Relaxed surfaces of Y2WO6 (P212121)

Miller indices refer to the conventional cell with roughly a = 5.2 Å, b = 9.0 Å, c = 9.9 Å. A slab's termination, or an adsorbate's site, needn't be the most stable one. Unless it was free, the lattice is the bulk crystal's, which may come from another functional.

A (120) slab with OH added as an adsorbate (1 H, 73 O, 12 W and 24 Y atoms, net moment 1 μB), relaxed in r2SCAN with the first 54 atoms held:
110
Lattice="9.9052 0 0 0 13.8162 0 0 0 25.6899" pbc="T T F"
O 0.478 9.016 6.308
O 2.134 0.557 6.403
O 9.612 12.317 7.009
O 3.635 2.824 7.103
O 2.633 6.351 7.188
O 4.478 13.255 7.237
O 0.107 6.42 7.255
W 1.402 7.842 7.271
O 3.01 8.883 7.273
O 7.293 3.153 7.443
W 3.449 1.043 7.494
O 5.598 9.648 7.534
O 0.068 2.576 7.642
Y 3.77 10.981 7.623
Y 1.179 4.53 7.783
O 6.446 6.16 7.798
Y 0.322 0.232 7.89
Y 4.677 7.345 8.01
Y 9.581 10.578 8.071
Y 5.408 3.701 8.444
O 8.11 0.891 8.731
O 7.957 8.882 8.73
O 1.862 11.402 8.706
O 7.517 11.457 8.681
O 4.958 1.408 8.825
W 8.434 2.778 8.805
Y 8.234 6.569 8.796
Y 6.265 13.374 8.794
O 2.374 0.926 8.944
O 0.907 8.361 8.898
O 9.234 4.568 9.062
W 6.521 9.93 9.166
O 4.407 5.504 9.255
O 5.004 11.41 9.303
O 2.016 4.516 9.819
O 5.256 8.611 9.815
O 6.969 3.365 9.952
O 0.304 13.086 9.956
O 9.601 2.356 10.381
O 0.063 10.326 10.508
W 1.515 11.71 10.572
O 4.28 3.347 10.724
Y 3.684 1.146 10.822
W 3.438 5.111 10.84
O 7.295 6.962 10.837
O 3.164 6.991 10.884
O 5.625 13.566 10.888
O 9.842 6.455 10.99
O 2.61 10.248 11.032
O 2.936 12.805 11.015
Y 1.269 8.346 11.075
O 6.741 10.298 11.053
Y 0.34 4.239 11.378
Y 4.612 11.301 11.512
Y 9.607 0.574 11.668
Y 5.239 7.654 11.859
Y 6.228 3.504 12.118
O 4.906 5.387 12.105
O 7.906 12.84 12.137
O 1.814 1.515 12.204
O 7.582 1.571 12.219
O 8.126 4.84 12.243
O 2.289 4.895 12.325
W 8.408 6.712 12.301
Y 8.666 10.661 12.291
O 0.707 12.104 12.292
O 9.281 8.468 12.482
W 6.484 0.112 12.616
O 5.018 1.433 12.685
O 4.591 9.548 12.85
O 2.061 8.511 13.243
O 5.328 12.507 13.24
O 0.335 3.275 13.442
O 6.943 7.36 13.356
O 0.06 0.446 13.898
O 9.348 6.316 13.894
W 1.544 1.912 14.085
O 4.241 7.271 14.092
O 7.38 10.793 14.21
O 5.891 3.449 14.322
O 0.032 10.452 14.321
O 2.995 2.98 14.449
Y 3.236 5.272 14.402
W 3.46 9.054 14.431
Y 1.34 12.302 14.395
O 6.789 0.377 14.508
O 2.603 0.4 14.608
O 3.174 10.961 14.562
Y 0.464 8.088 14.744
Y 4.671 1.451 14.974
Y 9.563 4.53 15.207
Y 5.373 11.45 15.182
O 1.443 5.779 15.376
Y 6.105 7.186 15.371
O 5.046 9.229 15.541
Y 8.696 0.877 15.577
O 0.652 2.166 15.709
W 8.488 10.81 15.667
O 7.576 5.505 15.791
O 2.327 8.675 15.782
O 7.975 2.935 15.899
O 4.995 5.355 15.851
O 9.502 12.406 15.948
W 6.358 3.982 16.104
O 8.755 9.103 16.2
O 4.566 13.309 16.156
O 5.34 2.591 16.723
O 7.108 11.39 16.671
O 6.604 4.457 17.978
H 6.095 3.918 18.589

A (120) slab (72 O, 12 W and 24 Y atoms), relaxed in r2SCAN with the first 54 atoms held:
108
Lattice="9.9052 0 0 0 13.8162 0 0 0 25.6899" pbc="T T F"
O 0.478 9.016 6.308
O 2.134 0.557 6.403
O 9.612 12.317 7.009
O 3.635 2.824 7.103
O 2.633 6.351 7.188
O 4.478 13.255 7.237
O 0.107 6.42 7.255
W 1.402 7.842 7.271
O 3.01 8.883 7.273
O 7.293 3.153 7.443
W 3.449 1.043 7.494
O 5.598 9.648 7.534
O 0.068 2.576 7.642
Y 3.77 10.981 7.623
Y 1.179 4.53 7.783
O 6.446 6.16 7.798
Y 0.322 0.232 7.89
Y 4.677 7.345 8.01
Y 9.581 10.578 8.071
Y 5.408 3.701 8.444
O 8.11 0.891 8.731
O 7.957 8.882 8.73
O 1.862 11.402 8.706
O 7.517 11.457 8.681
O 4.958 1.408 8.825
W 8.434 2.778 8.805
Y 8.234 6.569 8.796
Y 6.265 13.374 8.794
O 2.374 0.926 8.944
O 0.907 8.361 8.898
O 9.234 4.568 9.062
W 6.521 9.93 9.166
O 4.407 5.504 9.255
O 5.004 11.41 9.303
O 2.016 4.516 9.819
O 5.256 8.611 9.815
O 6.969 3.365 9.952
O 0.304 13.086 9.956
O 9.601 2.356 10.381
O 0.063 10.326 10.508
W 1.515 11.71 10.572
O 4.28 3.347 10.724
Y 3.684 1.146 10.822
W 3.438 5.111 10.84
O 7.295 6.962 10.837
O 3.164 6.991 10.884
O 5.625 13.566 10.888
O 9.842 6.455 10.99
O 2.61 10.248 11.032
O 2.936 12.805 11.015
Y 1.269 8.346 11.075
O 6.741 10.298 11.053
Y 0.34 4.239 11.378
Y 4.612 11.301 11.512
Y 9.586 0.576 11.674
Y 5.23 7.652 11.864
Y 6.233 3.474 12.01
O 4.9 5.373 12.114
O 1.809 1.583 12.19
O 7.562 1.579 12.17
O 8.115 4.834 12.209
O 7.896 12.846 12.151
O 2.29 4.904 12.329
W 8.406 6.701 12.298
Y 8.662 10.673 12.291
O 0.7 12.1 12.295
O 9.286 8.452 12.489
W 6.462 0.123 12.637
O 5.004 1.434 12.715
O 4.576 9.529 12.826
O 2.086 8.467 13.232
O 5.314 12.536 13.268
O 6.94 7.364 13.352
O 0.323 3.314 13.454
O 0.054 0.472 13.889
O 9.28 6.285 13.932
W 1.571 1.948 14.073
O 4.288 7.278 14.12
O 5.942 3.479 14.222
O 7.344 10.866 14.204
O 0.038 10.421 14.335
Y 3.249 5.311 14.382
W 3.473 9.083 14.432
Y 1.31 12.296 14.404
O 6.831 0.436 14.497
O 3.017 2.993 14.488
O 3.154 10.963 14.529
O 2.554 0.412 14.558
Y 0.464 8.077 14.705
Y 4.635 1.245 15.14
Y 9.62 4.513 15.248
Y 5.309 11.591 15.325
O 1.461 5.788 15.368
Y 6.166 7.3 15.377
Y 8.723 0.851 15.579
O 5.028 9.25 15.561
W 8.431 10.755 15.637
O 0.651 2.204 15.703
O 2.315 8.684 15.762
O 7.967 2.952 15.948
W 6.352 3.984 15.87
O 5.056 5.399 15.876
O 9.436 12.391 15.911
O 7.575 5.477 16.014
O 8.595 8.968 16.023
O 4.684 13.324 16.198
O 5.399 2.803 16.807
O 7.134 11.25 16.755

A (120) slab (72 O, 12 W and 24 Y atoms), relaxed in HSE06+D4 with the first 54 atoms held:
108
Lattice="9.9052 0 0 0 13.8162 0 0 0 25.6899" pbc="T T F"
O 0.478 9.016 6.308
O 2.134 0.557 6.403
O 9.612 12.317 7.009
O 3.635 2.824 7.103
O 2.633 6.351 7.188
O 4.478 13.255 7.237
O 0.107 6.42 7.255
W 1.402 7.842 7.271
O 3.01 8.883 7.273
O 7.293 3.153 7.443
W 3.449 1.043 7.494
O 5.598 9.648 7.534
O 0.068 2.576 7.642
Y 3.77 10.981 7.623
Y 1.179 4.53 7.783
O 6.446 6.16 7.798
Y 0.322 0.232 7.89
Y 4.677 7.345 8.01
Y 9.581 10.578 8.071
Y 5.408 3.701 8.444
O 8.11 0.891 8.731
O 7.957 8.882 8.73
O 1.862 11.402 8.706
O 7.517 11.457 8.681
O 4.958 1.408 8.825
W 8.434 2.778 8.805
Y 8.234 6.569 8.796
Y 6.265 13.374 8.794
O 2.374 0.926 8.944
O 0.907 8.361 8.898
O 9.234 4.568 9.062
W 6.521 9.93 9.166
O 4.407 5.504 9.255
O 5.004 11.41 9.303
O 2.016 4.516 9.819
O 5.256 8.611 9.815
O 6.969 3.365 9.952
O 0.304 13.086 9.956
O 9.601 2.356 10.381
O 0.063 10.326 10.508
W 1.515 11.71 10.572
O 4.28 3.347 10.724
Y 3.684 1.146 10.822
W 3.438 5.111 10.84
O 7.295 6.962 10.837
O 3.164 6.991 10.884
O 5.625 13.566 10.888
O 9.842 6.455 10.99
O 2.61 10.248 11.032
O 2.936 12.805 11.015
Y 1.269 8.346 11.075
O 6.741 10.298 11.053
Y 0.34 4.239 11.378
Y 4.612 11.301 11.512
Y 9.582 0.576 11.646
Y 5.226 7.639 11.84
Y 6.229 3.471 11.985
O 7.552 1.572 12.14
O 4.903 5.367 12.08
O 7.901 12.855 12.131
O 1.804 1.589 12.162
O 8.129 4.847 12.218
O 2.292 4.904 12.311
W 8.405 6.706 12.285
Y 8.656 10.679 12.269
O 0.7 12.109 12.267
O 9.273 8.455 12.463
W 6.472 0.121 12.611
O 5.009 1.42 12.693
O 4.572 9.508 12.79
O 2.071 8.48 13.2
O 5.34 12.525 13.239
O 6.926 7.347 13.327
O 0.331 3.319 13.425
O 0.059 0.48 13.839
O 9.276 6.333 13.925
W 1.569 1.947 14.033
O 4.248 7.26 14.071
O 5.949 3.47 14.171
O 7.365 10.839 14.181
O 0.035 10.453 14.271
O 3.012 2.977 14.442
Y 3.213 5.293 14.367
W 3.464 9.082 14.38
Y 1.324 12.305 14.354
O 2.544 0.414 14.511
O 6.832 0.438 14.459
O 3.156 10.95 14.464
Y 0.452 8.129 14.666
Y 4.623 1.211 15.088
Y 9.598 4.532 15.186
O 1.444 5.748 15.348
Y 6.093 7.252 15.313
Y 5.324 11.565 15.273
Y 8.729 0.867 15.514
O 5.015 9.226 15.499
O 0.646 2.194 15.649
W 8.461 10.795 15.608
O 2.315 8.689 15.707
W 6.345 3.962 15.812
O 5.025 5.356 15.81
O 7.966 2.961 15.88
O 9.463 12.416 15.857
O 7.531 5.467 15.957
O 8.713 9.059 16.062
O 4.669 13.287 16.12
O 5.407 2.776 16.738
O 7.149 11.289 16.695

A (120) slab with OH added as an adsorbate (1 H, 73 O, 12 W and 24 Y atoms, net moment 1 μB), relaxed in HSE06+D4 with the first 54 atoms held:
110
Lattice="9.9052 0 0 0 13.8162 0 0 0 25.6899" pbc="T T F"
O 0.478 9.016 6.308
O 2.134 0.557 6.403
O 9.612 12.317 7.009
O 3.635 2.824 7.103
O 2.633 6.351 7.188
O 4.478 13.255 7.237
O 0.107 6.42 7.255
W 1.402 7.842 7.271
O 3.01 8.883 7.273
O 7.293 3.153 7.443
W 3.449 1.043 7.494
O 5.598 9.648 7.534
O 0.068 2.576 7.642
Y 3.77 10.981 7.623
Y 1.179 4.53 7.783
O 6.446 6.16 7.798
Y 0.322 0.232 7.89
Y 4.677 7.345 8.01
Y 9.581 10.578 8.071
Y 5.408 3.701 8.444
O 8.11 0.891 8.731
O 7.957 8.882 8.73
O 1.862 11.402 8.706
O 7.517 11.457 8.681
O 4.958 1.408 8.825
W 8.434 2.778 8.805
Y 8.234 6.569 8.796
Y 6.265 13.374 8.794
O 2.374 0.926 8.944
O 0.907 8.361 8.898
O 9.234 4.568 9.062
W 6.521 9.93 9.166
O 4.407 5.504 9.255
O 5.004 11.41 9.303
O 2.016 4.516 9.819
O 5.256 8.611 9.815
O 6.969 3.365 9.952
O 0.304 13.086 9.956
O 9.601 2.356 10.381
O 0.063 10.326 10.508
W 1.515 11.71 10.572
O 4.28 3.347 10.724
Y 3.684 1.146 10.822
W 3.438 5.111 10.84
O 7.295 6.962 10.837
O 3.164 6.991 10.884
O 5.625 13.566 10.888
O 9.842 6.455 10.99
O 2.61 10.248 11.032
O 2.936 12.805 11.015
Y 1.269 8.346 11.075
O 6.741 10.298 11.053
Y 0.34 4.239 11.378
Y 4.612 11.301 11.512
Y 9.608 0.57 11.64
Y 5.24 7.65 11.854
O 7.552 1.557 12.033
Y 6.226 3.493 11.97
O 8.092 4.817 12.149
O 4.889 5.37 12.106
O 1.799 1.562 12.17
O 7.928 12.838 12.237
O 2.296 4.908 12.312
W 8.409 6.673 12.28
O 0.712 12.063 12.291
Y 8.644 10.617 12.383
O 9.304 8.434 12.533
W 6.499 0.141 12.573
O 4.976 1.437 12.65
O 4.632 9.534 12.81
O 2.109 8.521 13.22
O 5.383 12.501 13.218
O 6.952 7.292 13.311
O 0.351 3.33 13.432
O 0.065 0.522 13.83
O 9.352 6.163 13.821
W 1.516 1.947 14.047
O 4.297 7.294 14.089
O 5.894 3.433 14.162
Y 3.288 5.316 14.347
Y 1.526 12.327 14.323
O 6.732 0.609 14.372
O 2.992 3.003 14.427
W 3.506 9.049 14.413
O 7.501 10.699 14.412
O 2.63 0.449 14.536
O 0.085 10.542 14.52
O 3.279 10.962 14.513
Y 0.497 7.931 14.715
Y 4.62 1.418 14.905
Y 5.515 11.458 15.114
Y 9.641 4.485 15.245
O 1.483 5.8 15.316
Y 6.324 7.295 15.368
Y 8.653 0.77 15.544
O 5.104 9.257 15.516
O 0.652 2.196 15.665
O 2.367 8.669 15.734
O 7.962 2.882 15.822
W 6.367 3.937 15.799
O 5.114 5.365 15.8
O 8.432 7.995 15.83
W 8.712 11.278 15.762
O 0.051 12.686 15.944
O 7.613 5.345 15.982
O 7.42 12.556 16.134
O 4.652 13.308 16.106
H 8.489 8.654 16.539
O 5.412 2.748 16.716
O 8.719 10.27 17.155

A (120) slab with OH added as an adsorbate (1 H, 73 O, 12 W and 24 Y atoms, net moment 1 μB), relaxed in HSE06+D4 with the first 54 atoms held:
110
Lattice="9.9052 0 0 0 13.8162 0 0 0 25.6899" pbc="T T F"
O 0.478 9.016 6.308
O 2.134 0.557 6.403
O 9.612 12.317 7.009
O 3.635 2.824 7.103
O 2.633 6.351 7.188
O 4.478 13.255 7.237
O 0.107 6.42 7.255
W 1.402 7.842 7.271
O 3.01 8.883 7.273
O 7.293 3.153 7.443
W 3.449 1.043 7.494
O 5.598 9.648 7.534
O 0.068 2.576 7.642
Y 3.77 10.981 7.623
Y 1.179 4.53 7.783
O 6.446 6.16 7.798
Y 0.322 0.232 7.89
Y 4.677 7.345 8.01
Y 9.581 10.578 8.071
Y 5.408 3.701 8.444
O 8.11 0.891 8.731
O 7.957 8.882 8.73
O 1.862 11.402 8.706
O 7.517 11.457 8.681
O 4.958 1.408 8.825
W 8.434 2.778 8.805
Y 8.234 6.569 8.796
Y 6.265 13.374 8.794
O 2.374 0.926 8.944
O 0.907 8.361 8.898
O 9.234 4.568 9.062
W 6.521 9.93 9.166
O 4.407 5.504 9.255
O 5.004 11.41 9.303
O 2.016 4.516 9.819
O 5.256 8.611 9.815
O 6.969 3.365 9.952
O 0.304 13.086 9.956
O 9.601 2.356 10.381
O 0.063 10.326 10.508
W 1.515 11.71 10.572
O 4.28 3.347 10.724
Y 3.684 1.146 10.822
W 3.438 5.111 10.84
O 7.295 6.962 10.837
O 3.164 6.991 10.884
O 5.625 13.566 10.888
O 9.842 6.455 10.99
O 2.61 10.248 11.032
O 2.936 12.805 11.015
Y 1.269 8.346 11.075
O 6.741 10.298 11.053
Y 0.34 4.239 11.378
Y 4.612 11.301 11.512
Y 9.604 0.571 11.641
Y 5.226 7.657 11.85
Y 6.242 3.512 11.986
O 4.911 5.378 12.071
O 7.894 12.869 12.124
O 1.827 1.504 12.182
O 7.555 1.577 12.188
O 8.157 4.84 12.261
O 2.303 4.896 12.316
W 8.417 6.722 12.291
Y 8.64 10.669 12.301
O 0.697 12.105 12.267
O 9.243 8.465 12.431
W 6.475 0.116 12.592
O 5.007 1.447 12.676
O 4.591 9.552 12.834
O 2.021 8.529 13.225
O 5.287 12.556 13.22
O 6.919 7.306 13.3
O 0.367 3.256 13.404
O 0.083 0.441 13.834
O 9.349 6.379 13.92
W 1.565 1.895 14.049
O 4.256 7.289 14.064
O 5.866 3.486 14.168
O 9.871 10.424 14.243
O 7.381 10.995 14.188
O 3.027 2.943 14.417
Y 3.267 5.285 14.386
W 3.421 9.028 14.398
Y 1.257 12.253 14.37
O 6.746 0.429 14.48
O 3.125 10.928 14.549
O 2.6 0.382 14.586
Y 0.349 8.251 14.759
Y 4.635 1.384 14.935
Y 9.611 4.523 15.143
Y 5.368 11.414 15.119
Y 6.263 7.387 15.334
O 1.513 5.553 15.408
Y 8.703 0.824 15.479
O 5.007 9.252 15.509
O 0.649 2.129 15.648
O 8.11 8.829 15.581
O 2.331 8.575 15.737
W 8.418 10.7 15.711
O 7.958 2.944 15.779
W 6.36 4.001 15.797
O 5.1 5.408 15.828
O 9.36 12.43 15.823
O 7.597 5.45 15.955
O 4.625 13.303 16.161
O 5.435 2.779 16.709
O 7.046 11.234 16.698
O 9.845 9.922 16.869
H 0.626 10.48 17.236

A (010) slab (48 O, 8 W and 16 Y atoms), relaxed in r2SCAN:
72
Lattice="5.2203 0 0 0 9.9052 0 0 0 32.8455" pbc="T T F"
O 4.757 5.448 8.14
O 1.842 2.874 8.167
O 1.793 6.585 8.362
O 3.649 0.692 8.664
Y 2.851 4.68 8.837
O 1.131 0.284 8.852
Y 2.516 8.576 9.002
O 4.584 8 9.235
W 2.321 1.681 9.425
W 0.246 6.397 9.515
O 3.488 2.992 10.172
O 1.288 5.055 10.478
Y 5.093 9.854 10.621
O 4.045 5.719 10.651
O 1.335 7.661 10.69
O 0.986 1.941 10.848
O 2.914 0.127 10.946
Y 5.03 3.67 11.659
Y 2.416 6.255 12.222
O 0.384 9.636 12.768
O 3.638 2.315 12.914
O 3.534 8.11 12.958
Y 2.502 0.326 13.141
O 1.415 4.289 13.158
O 3.9 4.883 13.35
O 0.868 6.973 13.693
W 4.991 8.404 14.14
W 2.81 3.42 14.207
O 1.688 2.002 14.563
O 3.902 9.847 14.974
Y 0.103 5.291 15.092
O 1.188 9.217 15.191
O 4.263 3.166 15.41
O 4.215 7.299 15.445
O 2.176 4.635 15.576
Y 0.183 1.263 16.132
Y 2.793 8.642 16.714
O 4.787 5.27 17.27
O 1.605 2.606 17.401
O 1.653 6.74 17.436
O 3.798 0.688 17.654
Y 2.713 4.615 17.753
O 1.292 0.059 17.871
O 4.298 7.903 18.283
W 0.199 6.485 18.638
W 2.381 1.501 18.706
O 3.478 2.932 19.152
O 1.29 5.022 19.495
O 4.025 5.616 19.687
Y 5.112 9.579 19.704
O 0.923 1.796 19.888
O 1.028 7.59 19.932
O 2.994 0.269 20.077
Y 5.027 3.65 20.624
Y 2.42 6.235 21.186
O 0.304 9.778 21.9
O 3.596 7.964 21.997
Y 2.482 0.052 22.224
O 3.945 2.244 22.155
O 1.435 4.186 22.195
O 3.898 4.85 22.368
O 0.878 6.913 22.674
W 2.856 3.508 23.33
W 4.931 8.225 23.421
O 1.974 1.905 23.611
Y 5.126 1.329 23.843
Y 0.241 5.225 24.009
O 3.741 9.622 23.994
O 1.039 9.213 24.182
O 4.403 3.32 24.484
O 2.147 4.457 24.705
O 4.452 7.031 24.679

A (112) slab (96 O, 16 W and 32 Y atoms), relaxed in r2SCAN with the first 55 atoms held:
144
Lattice="10.4466 0 0 5.2173 13.4127 0 0 0 28.7244" pbc="T T F"
O 7.011 6.045 11.862
O 3.977 8.373 12.208
O 6.579 1.745 12.31
W 9.079 10.432 12.294
O 4.979 3.923 12.484
Y 5.736 9.829 12.59
O 8.965 0.361 12.734
Y 12.202 8.43 12.745
O 9.969 12.006 12.678
O 3.79 1.665 12.755
Y 4.91 6.244 12.752
Y 12.071 12.911 12.795
Y 8.636 2.711 13.04
Y 8.595 7.298 12.974
O 7.547 11.211 13.065
O 12.474 10.667 13.264
O 1.013 0.265 13.387
O 10.75 6.903 13.462
W 11.616 5.176 13.557
O 2.798 6.261 13.617
W 5.292 2.471 13.668
O 1.898 3.458 13.814
O 6.25 7.944 13.77
O 9.393 9.384 13.848
Y 8.386 13.228 13.825
O 9.854 4.531 13.857
O 4.518 10.807 14.329
O 5.513 0.666 14.396
O 6.824 3.309 14.374
O 7.973 6.4 14.914
O 12.975 8.735 14.896
O 5.184 5.965 15.033
W 13.203 10.567 14.998
O 13.003 12.563 14.965
Y 15.224 13.103 14.972
O 9.235 1.859 15.082
O 4.403 2.996 15.201
O 11.815 5.324 15.548
W 6.47 7.383 15.633
O 9.187 12.109 15.65
O 2.37 0.874 15.823
Y 3.127 6.78 15.929
O 7.36 8.957 16.017
Y 2.301 3.195 16.092
Y 9.594 5.381 16.085
Y 9.462 9.862 16.135
O 11.574 10.725 16.073
O 6.399 12.029 16.094
Y 5.986 4.249 16.314
O 4.939 8.162 16.404
Y 11.244 13.075 16.38
O 9.865 7.618 16.603
O 14.068 10.629 16.726
O 8.141 3.854 16.801
W 9.007 2.127 16.896
O 4.237 3.699 7.509
O 2.573 1.509 8.069
O 13.288 12.525 8.155
O 4.154 7.862 8.392
O 10.606 12.071 8.384
W 2.829 3.231 8.535
O 2.489 5.202 8.455
Y 4.721 5.748 8.507
O 9.575 8.876 8.691
O 6.749 11.414 8.768
O 7.423 1.555 9.145
O 9.195 4.858 9.053
W 11.899 13.196 9.107
O 7.208 7.021 9.233
Y 4.615 11.51 9.311
Y 8.377 12.928 9.265
O 11.524 3.354 9.395
O 6.357 4.618 9.409
Y 7.648 9.362 9.404
Y 11.019 10.023 9.536
Y 9.394 2.632 9.627
O 13.38 9.941 9.649
O 5.078 0.763 9.725
Y 11.195 5.781 9.764
O 9.926 0.335 9.912
O 3.689 3.176 10.12
W 3.789 8.299 10.117
W 7.839 5.631 10.2
O 5.375 9.377 10.284
O 12.399 7.722 10.444
O 8.951 11.042 10.429
Y 5.932 2.731 10.453
O 4.347 6.476 10.513
O 12.267 12.351 10.639
O 1.925 0.441 10.996
O 9.364 6.456 10.992
O 8.085 3.659 11.065
O 5.122 11.785 11.523
O 10.586 9.451 11.616
W 0.139 0.192 11.663
O 10.394 2.2 11.659
Y 2.148 2.704 11.715
O 11.824 4.897 11.721
O 7.793 9.053 11.67
O 10.668 3.221 16.94
W 7.895 12.845 17.013
O 3.684 4.908 17.117
Y 5.753 10.127 17.116
O 9.746 0.417 17.199
O 7.254 1.497 17.179
O 6.797 6.3 17.167
O 4.184 0.312 17.716
O 12.396 7.715 17.747
O 8.092 10.988 17.689
Y 12.516 10.031 18.154
O 2.663 2.891 18.311
O 10.32 9.548 18.28
O 5.559 3.618 18.372
O 10.239 5.694 18.361
O 11.779 12.13 18.423
W 10.444 7.521 18.478
O 6.957 13.211 18.546
O 9.232 2.362 18.867
W 3.895 4.362 19.037
O 6.454 9.24 19.035
O 3.909 9.303 19.105
Y 11.122 3.589 19.188
Y 7.083 6.233 19.37
O 8.794 7.767 19.367
Y 10.053 0.31 19.514
O 4.813 5.976 19.544
Y 7.067 2.519 19.593
O 2.323 5.239 19.609
Y 3.255 1.147 19.736
Y 8.592 10.162 19.651
Y 3.12 7.412 19.936
O 11.411 7.842 20.03
O 7.839 0.368 20.094
O 9.543 12.192 20.091
W 11.396 12.754 20.128
O 7.656 4.478 20.175
O 1.094 1.726 20.277
O 4.835 11.546 20.259
O 5.445 1.07 20.434
O 3.973 3.258 20.437
W 5.377 9.833 20.468
O 6.958 10.118 21.298
O 11.92 11.568 21.268
O 4.544 8.568 21.444

A (101) slab (72 O, 12 W and 24 Y atoms), relaxed in r2SCAN:
108
Lattice="9.0488 0 0 0 11.1966 0 0 0 29.0725" pbc="T T F"
O 0.835 9.303 7.739
O 7.702 3.98 8.16
O 7.309 10.706 8.2
O 1.253 3.626 8.349
Y 7.51 1.694 8.438
O 5.655 6.933 8.694
Y 1.933 7.631 8.654
O 0.478 0.614 8.789
O 3.205 5.816 8.934
O 4.251 10.913 8.859
Y 5.689 9.2 8.966
O 0.33 6.181 9.131
W 8.931 10.068 9.101
W 8.966 4.378 9.38
O 7.697 8.64 9.429
Y 3.098 3.668 9.472
O 5.671 1.866 9.642
O 3.742 8.212 9.835
W 4.659 6.382 10.093
O 8.324 2.597 10.167
O 1.052 8.814 10.216
O 3.024 1.707 10.37
O 4.989 4.567 10.371
W 4.504 0.495 10.467
O 5.784 10.316 10.839
O 1.47 4.011 10.894
O 7.911 4.973 10.881
Y 8.207 7.185 10.935
O 8.664 10.815 10.919
Y 0.895 1.432 11.068
O 5.99 7.053 11.283
Y 6.531 3.209 11.499
O 3.524 6.447 11.732
O 3.313 10.799 11.693
Y 2.605 8.628 11.869
O 5.34 1.334 12.113
O 0.907 6.995 12.309
Y 7.137 10.861 12.603
O 8.046 1.842 12.683
O 7.845 8.654 12.818
Y 2.03 5.109 12.894
O 1.455 1.173 13.205
O 5.781 4.325 13.339
Y 5.51 6.667 13.436
O 3.325 3.258 13.526
O 4.179 8.544 13.481
Y 3.676 0.969 13.613
O 1.317 9.11 13.734
O 0.482 3.731 13.935
O 7.707 6.373 13.877
W 0.025 7.756 13.945
W 0.067 1.965 14.298
O 5.575 10.704 14.277
O 3.741 5.671 14.46
O 8.265 0.172 14.612
W 4.592 3.877 14.774
O 1.05 6.335 14.796
O 5.007 2.112 15.138
W 4.549 9.283 15.127
O 3.183 10.666 15.196
O 5.842 7.929 15.339
O 7.85 2.584 15.547
Y 8.201 4.874 15.46
O 8.704 8.495 15.591
Y 0.986 10.372 15.637
O 1.257 1.518 15.733
O 5.979 4.669 15.867
Y 6.554 0.734 16.178
O 3.32 8.385 16.255
O 3.522 4 16.389
Y 2.612 6.178 16.47
O 5.431 10.044 16.763
O 0.815 4.508 16.96
Y 7.129 8.411 17.203
O 8.048 10.592 17.34
O 7.837 6.24 17.38
Y 2.007 2.633 17.573
O 1.466 9.986 17.79
Y 5.419 4.411 18.004
Y 3.682 9.854 18.137
O 3.387 0.869 18.191
O 5.994 1.831 18.179
O 4.139 6.224 18.154
O 1.26 6.723 18.234
W 9.028 5.348 18.606
O 0.464 1.275 18.701
O 7.549 4.136 18.703
O 3.8 3.245 18.905
O 5.576 8.225 18.856
W 0.135 10.657 18.98
O 8.266 8.827 19.238
O 1.147 3.977 19.431
Y 7.622 2.174 19.601
O 3.173 8.399 19.644
W 4.442 1.464 19.692
O 4.854 10.858 19.941
W 4.406 6.971 19.972
O 7.729 0.026 20.138
Y 1.165 7.839 20.107
O 8.775 6.126 20.214
O 5.003 5.228 20.284
Y 6.458 9.408 20.418
O 1.13 10.106 20.379
Y 2.986 4.148 20.635
O 5.778 2.217 20.724
O 3.177 1.862 20.913
O 2.785 6.333 20.873
O 5.36 7.736 21.333

A (102) slab (72 O, 12 W and 24 Y atoms), relaxed in r2SCAN with the first 42 atoms held:
108
Lattice="9.0488 0 0 0 14.3917 0 0 0 26.2328" pbc="T T F"
Y 8.116 4.764 11.003
O 8.027 13.456 10.979
O 1.412 12.642 11.243
O 5.936 4.401 11.397
Y 3.592 12.28 11.637
O 3.502 3.587 11.661
O 5.546 10.637 11.799
O 5.784 7.698 11.917
W 4.479 9.035 12.158
O 3.265 0.072 12.325
Y 1.986 2.017 12.329
O 0.812 4.011 12.273
O 8.621 8.176 12.282
O 8.236 11.226 12.255
Y 2.538 5.657 12.373
O 5.768 1.105 12.477
O 3.112 10.33 12.599
W 0.045 13.014 12.56
O 0.427 0.412 12.822
Y 0.932 9.918 12.94
O 3.281 7.795 12.957
Y 5.457 3.339 13.293
O 7.805 5.461 13.276
O 4.952 12.845 13.411
O 7.637 2.926 13.634
W 4.57 0.243 13.673
O 1.243 12.151 13.756
Y 7.063 7.599 13.86
Y 6.511 11.239 13.904
O 7.789 13.184 13.907
O 3.712 2.03 13.978
O 4.097 5.081 13.95
O 5.337 9.245 13.96
W 9.004 4.221 14.075
O 1.26 5.558 14.316
O 1.022 2.62 14.433
Y 8.116 0.977 14.595
O 8.027 9.669 14.572
O 1.412 8.855 14.836
O 5.936 0.614 14.99
Y 3.592 8.493 15.23
O 3.502 14.191 15.254
O 4.799 12.06 7.125
O 1.238 2.141 7.532
O 2.62 13.928 8.198
O 5.06 0.257 8.288
O 3.459 7.552 8.328
Y 3.306 1.727 8.352
W 4.226 12.96 8.467
O 8.315 0.745 8.685
O 0.729 7.873 8.747
O 3.166 3.924 8.783
O 8.657 11.665 8.808
O 5.613 5.08 8.913
Y 2.041 5.978 8.921
O 0.267 4.161 9.042
Y 2.417 9.372 8.973
W 0.269 2.313 9.056
Y 0.648 13.312 9.249
O 3.172 11.627 9.357
Y 5.381 7.239 9.633
O 4.965 2.334 9.769
O 7.42 9.11 9.869
O 7.563 6.632 10.027
O 1.655 1.648 10.068
W 4.599 4.144 10.075
O 5.337 12.876 10.06
Y 6.528 0.728 10.178
Y 7.171 11.301 10.275
O 7.93 2.506 10.409
W 8.804 8.018 10.4
O 4.103 8.999 10.355
O 3.724 5.906 10.48
O 1.123 9.393 10.72
O 0.957 6.364 10.837
O 5.482 6.892 15.396
O 5.647 3.863 15.513
W 4.28 5.238 15.833
O 8.248 7.351 15.753
O 3.405 10.75 15.823
O 8.627 4.258 15.878
Y 2.647 1.955 15.958
Y 2.003 12.528 16.055
O 0.812 0.381 16.173
O 3.038 6.624 16.206
W 0.075 9.112 16.158
O 6.18 11.608 16.165
O 2.895 4.146 16.364
O 0.441 10.922 16.464
Y 0.857 6.017 16.6
O 7.697 1.63 16.876
Y 5.173 14.336 16.983
O 4.792 9.095 17.191
W 4.793 10.944 17.177
Y 6.941 3.884 17.26
Y 6.565 7.278 17.311
O 1.088 8.177 17.319
O 4.133 1.591 17.424
O 7.69 9.332 17.45
O 5.254 5.383 17.485
O 3.791 12.512 17.548
W 8.75 0.296 17.766
O 7.983 5.704 17.905
Y 7.831 11.529 17.881
O 0.536 12.999 17.945
O 7.144 13.72 18.034
O 5.763 11.116 18.701
O 0.274 1.197 19.108
